Relaxed structures from a DFT study of cyclo[C(CH2)CHCHCHCH] adsorbed on Al/Sc-terminated Al3Sc(111)

They can include metastable forms and reference structures, such as a clean host or a free molecule. Learned potentials proposed many of the starting structures, and made any amorphous part.

A slab (Al48C6H6Sc16), relaxed in rev-vdW-DF2 with the first 32 atoms held:
76
Lattice="11.5808 0 0 -5.7904 10.0292 0 0 0 22.5" pbc="T T F"
Sc 0 0 6
Al 2.895 0 6
Sc 5.79 0 6
Al 8.686 0 6
Al -1.448 2.507 6
Al 1.448 2.507 6
Al 4.343 2.507 6
Al 7.238 2.507 6
Sc -2.895 5.015 6
Al 0 5.015 6
Sc 2.895 5.015 6
Al 5.79 5.015 6
Al -4.343 7.522 6
Al -1.448 7.522 6
Al 1.448 7.522 6
Al 4.343 7.522 6
Al 1.448 0.836 8.364
Al 4.343 0.836 8.364
Al 7.238 0.836 8.364
Al 10.133 0.836 8.364
Sc 0 3.343 8.364
Al 2.895 3.343 8.364
Sc 5.79 3.343 8.364
Al 8.686 3.343 8.364
Al -1.448 5.85 8.364
Al 1.448 5.85 8.364
Al 4.343 5.85 8.364
Al 7.238 5.85 8.364
Sc -2.895 8.358 8.364
Al 0 8.358 8.364
Sc 2.895 8.358 8.364
Al 5.79 8.358 8.364
Al 5.779 1.712 10.744
Sc 8.664 1.681 10.723
Al -1.443 4.166 10.738
Al 7.203 4.17 10.748
Sc -0.01 6.692 10.714
Sc 5.788 6.698 10.72
Al -4.33 9.179 10.744
Al 1.46 9.196 10.733
Al 4.303 9.19 10.737
Al -0.028 1.701 10.757
Sc 2.868 1.675 10.796
Al 1.448 4.186 10.841
Al 4.326 4.197 10.791
Al -2.899 6.732 10.767
Al 2.89 6.688 10.798
Al -1.489 9.18 10.763
Sc 5.79 0.014 13.037
Sc -2.889 5.014 13.037
Sc 5.782 10.007 13.022
Al 4.446 2.524 13.104
Al -0.059 4.974 13.092
Al 5.872 4.98 13.111
Al 1.456 7.642 13.091
Al 4.341 7.628 13.111
Al -1.442 2.508 13.195
Al -2.904 9.943 13.206
Al 7.23 2.52 13.259
Al -4.33 7.525 13.278
Al -1.446 7.518 13.276
Al 2.887 10.024 13.252
Al 1.397 2.44 13.377
Sc 2.92 5.081 13.404
C 1.667 2.662 15.437
C 2.319 3.971 15.582
C 3.724 4.221 15.602
C 1.671 5.249 15.563
C 3.939 5.635 15.633
C 2.672 6.268 15.621
H 4.493 3.463 15.744
H 0.602 5.411 15.7
H 2.288 1.836 15.81
H 4.896 6.131 15.792
H 2.493 7.331 15.769
H 0.673 2.624 15.903

A slab (Al48C6H6Sc16), relaxed in rev-vdW-DF2 with the first 32 atoms held:
76
Lattice="11.5808 0 0 -5.7904 10.0292 0 0 0 22.5" pbc="T T F"
Sc 0 0 6
Al 2.895 0 6
Sc 5.79 0 6
Al 8.686 0 6
Al -1.448 2.507 6
Al 1.448 2.507 6
Al 4.343 2.507 6
Al 7.238 2.507 6
Sc -2.895 5.015 6
Al 0 5.015 6
Sc 2.895 5.015 6
Al 5.79 5.015 6
Al -4.343 7.522 6
Al -1.448 7.522 6
Al 1.448 7.522 6
Al 4.343 7.522 6
Al 1.448 0.836 8.364
Al 4.343 0.836 8.364
Al 7.238 0.836 8.364
Al 10.133 0.836 8.364
Sc 0 3.343 8.364
Al 2.895 3.343 8.364
Sc 5.79 3.343 8.364
Al 8.686 3.343 8.364
Al -1.448 5.85 8.364
Al 1.448 5.85 8.364
Al 4.343 5.85 8.364
Al 7.238 5.85 8.364
Sc -2.895 8.358 8.364
Al 0 8.358 8.364
Sc 2.895 8.358 8.364
Al 5.79 8.358 8.364
Al 0 1.691 10.742
Sc 2.893 1.657 10.718
Al 5.783 1.693 10.74
Sc 8.683 1.664 10.713
Al 4.36 4.152 10.733
Al 2.897 6.712 10.745
Sc 5.78 6.681 10.72
Al -4.325 9.18 10.741
Al -1.478 9.174 10.741
Al 1.433 4.148 10.757
Al -1.46 4.182 10.833
Al 7.236 4.177 10.801
Al -2.903 6.674 10.796
Sc 0.006 6.664 10.792
Al 1.475 9.171 10.759
Al 4.302 9.172 10.766
Sc 5.78 0.001 13.034
Sc 11.573 0.01 13.035
Sc 2.916 5.022 13.025
Al -1.392 2.488 13.093
Al 7.14 2.458 13.111
Al 5.699 4.96 13.11
Al -4.366 7.626 13.105
Al -1.502 7.62 13.105
Al 1.454 2.504 13.189
Al 1.512 7.577 13.204
Al 8.679 0.006 13.284
Al 4.346 2.514 13.256
Al 0.069 4.987 13.342
Al 4.336 7.541 13.283
Al -2.91 10.015 13.256
Sc 8.62 5.023 13.399
C -0.209 5.117 15.413
C 9.09 3.897 15.579
C 7.721 4.3 15.642
C -1.67 5.071 15.566
C 7.679 5.715 15.625
C -2.554 6.192 15.568
H 9.453 2.88 15.726
H -2.248 7.229 15.704
H 6.869 3.643 15.804
H 0.228 6.052 15.789
H 6.792 6.327 15.783
H 0.297 4.254 15.867

A slab (Al48C6H6Sc16), relaxed in rev-vdW-DF2 with the first 32 atoms held:
76
Lattice="11.5808 0 0 -5.7904 10.0292 0 0 0 22.5" pbc="T T F"
Sc 0 0 6
Al 2.895 0 6
Sc 5.79 0 6
Al 8.686 0 6
Al -1.448 2.507 6
Al 1.448 2.507 6
Al 4.343 2.507 6
Al 7.238 2.507 6
Sc -2.895 5.015 6
Al 0 5.015 6
Sc 2.895 5.015 6
Al 5.79 5.015 6
Al -4.343 7.522 6
Al -1.448 7.522 6
Al 1.448 7.522 6
Al 4.343 7.522 6
Al 1.448 0.836 8.364
Al 4.343 0.836 8.364
Al 7.238 0.836 8.364
Al 10.133 0.836 8.364
Sc 0 3.343 8.364
Al 2.895 3.343 8.364
Sc 5.79 3.343 8.364
Al 8.686 3.343 8.364
Al -1.448 5.85 8.364
Al 1.448 5.85 8.364
Al 4.343 5.85 8.364
Al 7.238 5.85 8.364
Sc -2.895 8.358 8.364
Al 0 8.358 8.364
Sc 2.895 8.358 8.364
Al 5.79 8.358 8.364
Sc 2.913 1.646 10.693
Al 5.792 1.738 10.748
Sc 8.675 1.671 10.724
Al -1.471 4.167 10.729
Sc 5.781 6.691 10.687
Al -1.467 9.191 10.721
Al 1.452 9.203 10.727
Al 0.001 1.706 10.761
Al 1.478 4.158 10.764
Al 4.35 4.174 10.798
Al 7.212 4.187 10.79
Al -2.898 6.725 10.799
Sc 0.005 6.679 10.844
Al 2.9 6.694 10.786
Al -4.32 9.172 10.757
Al 4.304 9.182 10.753
Sc 11.566 0.001 13.034
Sc 5.771 0.05 12.997
Al 1.475 2.407 13.141
Al 0.023 4.811 13.065
Sc -2.864 5.06 13.128
Al 4.342 7.563 13.145
Al 8.658 0 13.222
Al 4.364 2.539 13.223
Al 10.118 2.508 13.22
Sc 2.862 5.03 13.249
Al 5.806 5.016 13.245
Al -1.512 7.592 13.242
Al 1.445 7.642 13.238
Al 7.182 7.551 13.186
Al -2.901 9.989 13.225
Al 7.22 2.54 13.263
C -1.435 6.485 15.117
C 0.643 4.954 15.341
H -2.061 5.596 15.351
C -0.014 6.228 15.384
H 0.131 4.005 15.506
C 1.015 7.217 15.503
C 2.053 5.157 15.61
C 2.278 6.533 15.697
H -1.836 7.324 15.709
H 2.771 4.369 15.85
H 0.834 8.254 15.79
H 3.214 7.017 15.968
